Relaxed surfaces of K2Na2VMo3O12 (Fmmm)

Miller indices refer to the conventional cell with roughly a = 10.9 Å, b = 10.9 Å, c = 7.7 Å. A slab's termination, or an adsorbate's site, needn't be the most stable one. Unless it was free, the lattice is the bulk crystal's, which may come from another functional.

A (311) slab (8 K, 12 Mo, 8 Na, 48 O and 4 V atoms, net moment 0.8 μB), relaxed in r2SCAN with the first 25 atoms held:
80
Lattice="6.6812 0 0 0.0008 10.9148 0 0 0 28.1938" pbc="T T F"
O 1.116 1.369 12.514
O 1.102 4.101 12.528
O 1.114 6.83 12.512
O 1.128 9.56 12.495
V 2.227 0.009 13.301
K 5.567 0.009 13.301
O 5.579 2.752 13.308
Mo 2.227 5.467 13.301
Na 5.568 5.467 13.301
O 5.556 8.182 13.294
O 3.326 1.374 14.107
O 3.341 4.104 14.089
O 3.352 6.833 14.074
O 3.338 9.565 14.087
O 1.127 0.028 14.885
Na 1.113 2.741 14.877
Mo 4.454 2.741 14.877
O 1.1 5.453 14.87
K 1.114 8.198 14.877
Mo 4.454 8.198 14.877
O 5.582 4.107 15.648
O 5.567 1.377 15.666
O 5.571 6.831 15.668
O 5.556 9.563 15.681
O 3.329 2.729 16.447
O 1.61 2.87 7.14
O 1.661 7.975 7.197
K 5.73 8.117 7.946
Na 5.691 2.888 8.646
Mo 2.355 2.741 8.678
O 5.537 5.399 8.704
Mo 2.384 8.246 8.738
O 5.848 10.899 8.726
O 3.434 9.682 8.794
O 3.552 1.43 8.88
O 3.273 4.178 9.137
O 3.415 6.913 9.253
O 1.068 2.588 9.94
O 1.093 8.357 9.984
Mo 4.634 10.912 10.028
K 1.147 5.492 10.126
V 4.668 5.487 10.135
Na 1.054 0.007 10.453
O 5.595 4.072 10.929
O 5.565 1.362 10.957
O 5.621 6.815 10.953
O 5.499 9.513 10.951
O 3.264 10.901 11.428
O 3.362 5.489 11.677
K 3.351 2.727 11.76
Mo 6.652 2.722 11.812
Mo 6.644 8.207 11.794
Na 3.371 8.214 11.972
Na 3.286 0.031 16.212
V 0.052 5.468 16.311
Mo 0.028 0.018 16.361
K 3.342 5.473 16.41
O 3.397 8.189 16.571
O 1.081 1.414 17.214
O 1.13 6.83 17.215
O 1.165 9.582 17.217
O 1.125 4.14 17.255
Na 5.547 8.24 17.798
Mo 2.061 2.72 18.063
K 5.538 2.696 18.078
Mo 2.016 8.219 18.102
O 5.617 10.812 18.123
O 5.639 5.607 18.209
O 3.293 1.275 18.789
O 3.299 9.458 19.027
O 3.443 4.024 19.061
O 3.199 6.802 19.2
V 4.299 10.86 19.264
Mo 4.377 5.49 19.467
Na 0.954 5.562 19.508
O 0.896 8.166 19.468
O 1.143 2.793 19.562
K 0.907 10.904 20.266
O 4.909 0.093 20.765
O 5.152 5.455 20.994

A (131) slab (8 K, 12 Mo, 8 Na, 48 O and 4 V atoms), relaxed in r2SCAN with the first 24 atoms held:
80
Lattice="6.6887 0 0 -0.0158 10.9148 0 0 0 28.1793" pbc="T T F"
O 5.574 1.359 12.526
O 5.562 4.09 12.508
O 5.569 6.819 12.524
O 5.577 9.549 12.543
O 1.127 2.712 13.303
K 1.112 5.455 13.312
Mo 4.457 5.455 13.312
O 1.098 8.197 13.32
Na 1.104 10.912 13.312
V 4.449 10.912 13.312
O 3.336 1.36 14.08
O 3.344 4.09 14.099
O 3.351 6.819 14.115
O 3.339 9.551 14.097
Mo 2.232 2.725 14.887
K 5.577 2.725 14.887
O 5.561 5.47 14.897
Mo 2.224 8.183 14.887
Na 5.569 8.183 14.887
O 5.577 10.896 14.876
O 1.12 1.361 15.674
O 1.128 4.091 15.693
O 1.109 6.815 15.676
O 1.098 9.546 15.658
O 5.016 2.832 7.18
O 5.102 8.021 7.178
K 0.972 2.794 7.928
Na 0.864 7.819 8.548
O 1.141 0.014 8.6
Mo 4.314 8.139 8.701
Mo 4.331 2.883 8.762
O 0.892 5.435 8.803
O 3.112 6.891 9.045
O 3.452 9.669 8.998
O 3.302 1.485 9.14
O 3.318 4.298 9.052
O 5.648 2.851 9.984
O 5.593 8.049 9.978
Mo 2.099 0.016 10.093
K 5.564 0.022 10.124
V 1.927 5.434 10.13
Na 5.59 5.451 10.45
O 1.106 9.517 10.891
O 1.102 1.341 10.96
O 1.179 4.058 10.978
O 1.089 6.786 10.979
O 3.355 0.022 11.595
O 3.406 5.449 11.641
Mo 0.031 2.7 11.814
Mo 0.014 8.204 11.826
K 3.321 8.184 11.775
Na 3.307 2.675 11.996
Na 3.404 5.468 16.223
V 6.635 5.464 16.357
K 3.355 10.912 16.41
Mo 6.654 10.904 16.356
O 3.339 8.138 16.523
O 3.298 2.768 16.585
O 5.576 1.383 17.204
O 5.579 9.531 17.243
O 5.519 4.124 17.257
O 5.564 6.81 17.256
Na 1.148 2.693 17.794
O 1.069 0.09 18.136
Mo 4.676 2.718 18.106
K 1.141 8.183 18.097
Mo 4.627 8.187 18.093
O 1.061 5.31 18.198
O 3.307 9.54 18.924
O 3.423 1.362 18.982
O 3.332 6.79 19.059
O 3.42 3.988 19.247
V 2.371 0.025 19.312
Mo 2.327 5.376 19.442
O 5.783 2.656 19.494
O 5.559 8.189 19.584
Na 6.041 0.256 19.895
K 5.698 5.434 20.231
O 1.642 0.016 20.77
O 1.591 5.471 20.996

A (101) slab (8 K, 12 Mo, 8 Na, 48 O and 4 V atoms), relaxed in r2SCAN with the first 34 atoms held:
80
Lattice="6.6887 0 0 0 10.9107 0 0 0 29.7256" pbc="T T F"
O 5.578 1.35 12.492
O 5.576 4.109 12.491
O 5.576 6.802 12.491
O 5.578 9.561 12.492
Mo 0.016 0 13.287
Na 3.36 0 13.287
O 3.36 2.728 13.287
V 0.016 5.455 13.287
Na 3.36 5.455 13.287
O 3.36 8.183 13.287
O 1.142 1.35 14.082
O 1.144 4.109 14.083
O 1.144 6.802 14.083
O 1.142 9.561 14.082
O 5.59 0 14.867
Mo 2.248 2.728 14.863
K 5.592 2.728 14.863
O 5.595 5.455 14.859
Mo 2.248 8.183 14.863
K 5.592 8.183 14.863
O 3.352 1.347 15.642
O 3.353 4.106 15.643
O 3.353 6.805 15.643
O 3.352 9.564 15.642
Na 1.136 0 16.438
V 4.48 0 16.438
O 1.136 2.728 16.438
Na 1.136 5.455 16.438
Mo 4.48 5.455 16.438
O 1.136 8.183 16.438
O 5.608 1.347 17.235
O 5.607 4.106 17.234
O 5.607 6.805 17.234
O 5.608 9.564 17.235
O 6.403 8.769 7.204
K 3.125 8.659 7.682
O 5.437 6.337 8.277
O 2.202 4.842 8.578
Mo 6.413 7.738 8.585
O 1.945 10.74 8.825
O 1.382 7.275 9.12
O 5.674 8.599 10.007
Na 5.598 5.01 10.108
Mo 2.37 5.516 10.133
Na 5.659 0.166 10.226
O 5.526 2.683 10.184
V 2.382 10.902 10.398
O 3.559 6.853 10.608
O 3.337 1.358 10.821
O 3.349 9.57 10.91
O 3.366 4.219 10.965
O 0.956 5.446 11.279
O 1.017 0.002 11.503
K 1.157 2.761 11.643
Mo 4.585 2.759 11.688
K 1.139 8.173 11.714
Mo 4.527 8.171 11.776
Mo 6.657 2.715 17.95
K 3.357 2.718 18.012
Mo 6.6 8.214 18.037
K 3.338 8.217 18.083
O 3.479 5.458 18.223
O 3.54 10.902 18.447
O 1.147 4.114 18.816
O 1.13 9.674 18.76
O 1.159 6.813 18.905
O 0.937 1.397 19.118
V 2.114 5.446 19.328
Na 5.526 5.622 19.499
O 5.659 8.138 19.541
Mo 2.126 0.06 19.592
Na 5.587 10.466 19.618
O 5.511 3.144 19.719
O 3.114 1.819 20.605
O 2.551 5.285 20.901
Mo 4.772 2.282 21.141
O 2.294 10.298 21.147
O 5.747 0.882 21.448
K 1.371 3.204 22.043
O 4.782 3.314 22.521

A (011) slab (8 K, 12 Mo, 8 Na, 48 O and 4 V atoms, net moment 0.8 μB), relaxed in r2SCAN with the first 24 atoms held:
80
Lattice="6.6812 0 0 0 10.929 0 0 0 28.1596" pbc="T T F"
O 1.1 1.381 12.524
O 1.102 4.085 12.522
O 1.102 6.844 12.522
O 1.1 9.548 12.524
V 0 0 13.301
K 3.341 0 13.301
O 3.341 2.732 13.301
Mo 0 5.465 13.301
K 3.341 5.465 13.301
O 3.341 8.197 13.301
O 5.582 1.381 14.079
O 5.579 4.085 14.081
O 5.579 6.844 14.081
O 5.582 9.548 14.079
O 1.111 0 14.872
Na 1.113 2.732 14.876
Mo 4.454 2.732 14.876
O 1.116 5.465 14.88
Na 1.113 8.197 14.876
Mo 4.454 8.197 14.876
O 3.329 1.379 15.672
O 3.326 4.084 15.673
O 3.326 6.845 15.673
O 3.329 9.55 15.672
O 0.671 2.862 7.196
O 0.642 7.965 7.183
Na 3.17 3.097 8.579
Na 3.205 8.034 8.56
O 3.297 10.611 8.648
Mo 6.521 2.806 8.697
O 3.304 5.499 8.732
Mo 6.592 8.202 8.714
O 5.382 1.45 8.942
O 5.724 9.734 8.918
O 5.562 4.246 9.041
O 5.447 6.95 9.217
O 1.092 2.728 9.992
O 1.219 8.205 9.958
K 1.109 0.016 10.135
Mo 4.325 0.005 10.051
V 4.236 5.493 10.132
K 1.062 5.487 10.159
O 3.31 1.357 10.865
O 3.344 4.052 10.908
O 3.32 6.828 10.979
O 3.424 9.511 10.977
O 5.592 0.026 11.538
O 5.573 5.459 11.659
Mo 2.246 2.719 11.799
Mo 2.266 8.216 11.812
Na 5.567 2.695 11.996
Na 5.536 8.219 11.974
V 2.162 5.463 16.331
K 5.589 0 16.396
K 5.568 5.465 16.41
Mo 2.198 10.927 16.355
O 5.533 2.75 16.545
O 5.535 8.179 16.545
O 1.127 1.392 17.212
O 1.1 4.099 17.211
O 1.1 6.826 17.215
O 1.131 9.533 17.21
Na 3.381 2.68 17.802
Na 3.381 8.247 17.802
O 3.282 0.002 18.136
Mo 0.202 2.725 18.08
Mo 0.2 8.202 18.079
O 3.218 5.463 18.21
O 5.594 1.377 18.932
O 5.596 9.558 18.929
O 5.549 4.063 19.098
O 5.545 6.871 19.099
V 4.594 0.001 19.294
Mo 4.504 5.465 19.433
O 1.212 2.76 19.527
O 1.211 8.172 19.527
K 1.208 5.466 20.22
K 1.313 10.927 20.2
O 3.978 10.927 20.8
O 3.81 5.464 21.01
